Relaxed structures: P63mc InN(11-20) on Fm-3m KH(110)

2 cells of InN(11-20) on 3 of KH(110), with [0001] along [001]; the film is strained by −1.7% and −2.7% in the plane and +2.3% along its normal. The learned potential PET-MAD placed the film on the substrate, for up to three pairs of terminations. DFT then relaxed up to 6 Å on each side of the interface, with the rest of the substrate held and the rest of the film rigid, and the same atoms of each slab alone.

The interface (30 H, 52 In, 30 K and 52 N atoms), relaxed in r2SCAN+rVV10:
164
Lattice="0 5.6235 0 -11.9292 0 0 0 0 56" pbc="T T F"
K -9.94 2.812 7.164
K -5.963 2.812 7.164
K -1.987 2.812 7.164
H -9.937 0.001 7.297
H -5.96 0.001 7.297
H -1.984 0.001 7.297
H -7.959 2.812 9.037
H -3.983 2.812 9.037
H -0.006 2.812 9.037
K -11.919 0.006 9.126
K -7.943 0.006 9.126
K -3.966 0.006 9.126
K -9.955 2.811 11.1
K -5.979 2.811 11.1
K -2.002 2.811 11.1
H -9.941 0 11.158
H -5.964 0 11.158
H -1.988 0 11.158
K -7.953 0 13.09
K -3.976 0 13.09
K 0 0 13.09
H -7.953 2.812 13.09
H -3.976 2.812 13.09
H 0 2.812 13.09
H -9.941 0 15.078
H -5.965 0 15.078
H -1.988 0 15.078
K -9.941 2.812 15.078
K -5.965 2.812 15.078
K -1.988 2.812 15.078
K -7.953 0 17.066
K -3.976 0 17.066
K 0 0 17.066
H -7.953 2.812 17.066
H -3.976 2.812 17.066
H 0 2.812 17.066
H -9.941 0 19.055
H -5.965 0 19.055
H -1.988 0 19.055
K -9.941 2.812 19.055
K -5.965 2.812 19.055
K -1.988 2.812 19.055
H -3.98 2.783 20.927
H -11.912 2.831 21.003
K -7.998 5.587 20.969
K -3.836 5.588 21.048
K -0.13 0.009 21.116
H -7.974 2.782 21.181
K -5.789 2.634 22.732
H -5.984 5.394 22.662
K -10.1 2.65 22.876
H -9.965 5.514 22.887
H -2.028 0.386 23.449
K -1.899 3.304 24.387
K -7.828 4.33 24.53
K -4.68 0.453 24.838
K -11.571 0.36 25.18
H -4.679 3.523 25.267
H -10.768 3.575 25.318
H -7.302 1.175 25.419
N -2.008 4.008 26.969
N -8.015 4.122 27.04
In -8.056 0.636 27.091
N -10.08 1.23 27.071
N -4.094 1.227 27.147
In -9.992 3.337 27.088
In -4.069 3.324 27.097
In -2.247 0.398 27.47
In -1.085 3.381 28.843
In -7.105 3.458 28.827
In -10.932 0.581 28.88
In -5.098 0.603 28.923
N -7.092 1.303 28.89
N -10.998 4.054 28.858
N -5.034 4.073 28.852
N -1.051 1.244 28.952
In -8.022 0.609 30.7
In -2.058 0.579 30.746
N -10.053 1.266 30.715
N -4.086 1.256 30.704
In -10.039 3.414 30.684
In -4.089 3.406 30.682
N -8 4.082 30.696
N -2.042 4.053 30.671
In -10.998 0.601 32.504
In -5.033 0.601 32.504
N -7.068 1.262 32.504
N -1.103 1.262 32.504
In -7.057 3.413 32.504
In -1.093 3.413 32.504
N -10.984 4.074 32.504
N -5.019 4.074 32.504
In -8.016 0.601 34.316
In -2.051 0.601 34.316
N -10.05 1.262 34.316
N -4.085 1.262 34.316
In -10.04 3.413 34.315
In -4.075 3.413 34.315
N -8.002 4.074 34.315
N -2.037 4.074 34.315
In -10.998 0.601 36.127
In -5.033 0.601 36.127
N -7.068 1.262 36.127
N -1.103 1.262 36.127
In -7.057 3.413 36.127
In -1.093 3.413 36.127
N -10.984 4.074 36.127
N -5.019 4.074 36.127
In -8.016 0.601 37.938
In -2.051 0.601 37.938
N -10.05 1.262 37.938
N -4.085 1.262 37.938
In -10.04 3.413 37.938
In -4.075 3.413 37.938
N -8.002 4.074 37.938
N -2.037 4.074 37.938
In -10.998 0.601 39.749
In -5.033 0.601 39.749
N -7.068 1.262 39.749
N -1.103 1.262 39.749
In -7.057 3.413 39.749
In -1.093 3.413 39.749
N -10.984 4.074 39.749
N -5.019 4.074 39.749
In -8.016 0.601 41.561
In -2.051 0.601 41.561
N -10.05 1.262 41.561
N -4.085 1.262 41.561
In -10.04 3.413 41.56
In -4.075 3.413 41.56
N -8.002 4.074 41.56
N -2.037 4.074 41.56
In -10.998 0.601 43.372
In -5.033 0.601 43.372
N -7.068 1.262 43.372
N -1.103 1.262 43.372
In -7.057 3.413 43.372
In -1.093 3.413 43.372
N -10.984 4.074 43.372
N -5.019 4.074 43.372
In -8.026 0.591 45.158
In -2.061 0.591 45.158
N -10.062 1.252 45.19
N -4.098 1.252 45.19
In -10.029 3.403 45.158
In -4.064 3.403 45.158
N -7.992 4.065 45.191
N -2.027 4.065 45.191
In -11.022 0.598 47.024
In -5.057 0.598 47.024
N -7.079 1.263 46.982
N -1.115 1.263 46.982
In -7.034 3.41 47.025
In -1.069 3.41 47.025
N -10.977 4.074 46.982
N -5.012 4.074 46.982
In -8.206 0.456 48.598
In -2.242 0.456 48.598
In -9.85 3.266 48.597
In -3.885 3.266 48.597
N -10.115 1.242 48.851
N -4.15 1.242 48.851
N -7.942 4.055 48.85
N -1.977 4.055 48.85

The strained slab of P63mc InN(11-20) alone (52 In and 52 N atoms), relaxed in r2SCAN+rVV10:
104
Lattice="0 5.6235 0 -11.9292 0 0 0 0 35.84" pbc="T T F"
N -10.113 1.236 7.009
N -4.149 1.236 7.009
N -7.95 4.049 7.009
N -1.985 4.048 7.009
In -8.193 0.463 7.234
In -2.228 0.462 7.234
In -9.87 3.274 7.234
In -3.906 3.274 7.234
In -11.02 0.599 8.835
In -5.056 0.599 8.835
In -7.043 3.411 8.835
In -1.078 3.41 8.835
N -7.08 1.264 8.873
N -1.115 1.264 8.873
N -10.983 4.076 8.873
N -5.019 4.076 8.873
In -8.028 0.595 10.693
In -2.064 0.595 10.692
N -10.067 1.255 10.673
N -4.102 1.255 10.673
In -10.034 3.406 10.692
In -4.069 3.406 10.692
N -7.996 4.067 10.673
N -2.031 4.067 10.673
In -11.002 0.603 12.487
In -5.037 0.603 12.487
N -7.072 1.264 12.487
N -1.107 1.264 12.487
In -7.061 3.416 12.487
In -1.097 3.416 12.487
N -10.988 4.076 12.486
N -5.024 4.076 12.486
In -8.02 0.603 14.298
In -2.055 0.603 14.298
N -10.054 1.264 14.298
N -4.09 1.264 14.298
In -10.044 3.416 14.298
In -4.079 3.416 14.298
N -8.006 4.076 14.298
N -2.041 4.076 14.298
In -11.002 0.603 16.11
In -5.037 0.603 16.11
N -7.072 1.264 16.109
N -1.107 1.264 16.109
In -7.061 3.416 16.109
In -1.097 3.416 16.109
N -10.988 4.076 16.109
N -5.024 4.076 16.109
In -8.02 0.603 17.921
In -2.055 0.603 17.921
N -10.054 1.264 17.921
N -4.09 1.264 17.921
In -10.044 3.416 17.921
In -4.079 3.416 17.921
N -8.006 4.076 17.92
N -2.041 4.076 17.92
In -11.002 0.603 19.732
In -5.037 0.603 19.732
N -7.072 1.264 19.732
N -1.107 1.264 19.732
In -7.061 3.416 19.732
In -1.097 3.416 19.732
N -10.988 4.076 19.732
N -5.024 4.076 19.732
In -8.02 0.603 21.543
In -2.055 0.603 21.543
N -10.054 1.264 21.543
N -4.09 1.264 21.543
In -10.044 3.416 21.543
In -4.079 3.416 21.543
N -8.006 4.076 21.543
N -2.041 4.076 21.543
In -11.002 0.603 23.355
In -5.037 0.603 23.355
N -7.072 1.264 23.355
N -1.107 1.264 23.355
In -7.061 3.416 23.354
In -1.097 3.416 23.354
N -10.988 4.076 23.354
N -5.024 4.076 23.354
In -8.03 0.594 25.14
In -2.065 0.594 25.14
In -10.033 3.406 25.14
In -4.068 3.406 25.14
N -10.066 1.255 25.173
N -4.102 1.255 25.173
N -7.996 4.067 25.173
N -2.031 4.067 25.173
In -11.026 0.6 27.007
In -5.061 0.6 27.007
N -7.083 1.265 26.964
N -1.119 1.265 26.964
In -7.038 3.412 27.008
In -1.073 3.412 27.008
N -10.981 4.077 26.965
N -5.016 4.077 26.965
In -8.21 0.458 28.581
In -2.246 0.458 28.581
In -9.854 3.268 28.58
In -3.889 3.268 28.58
N -10.119 1.244 28.833
N -4.154 1.244 28.833
N -7.946 4.057 28.833
N -1.981 4.057 28.833
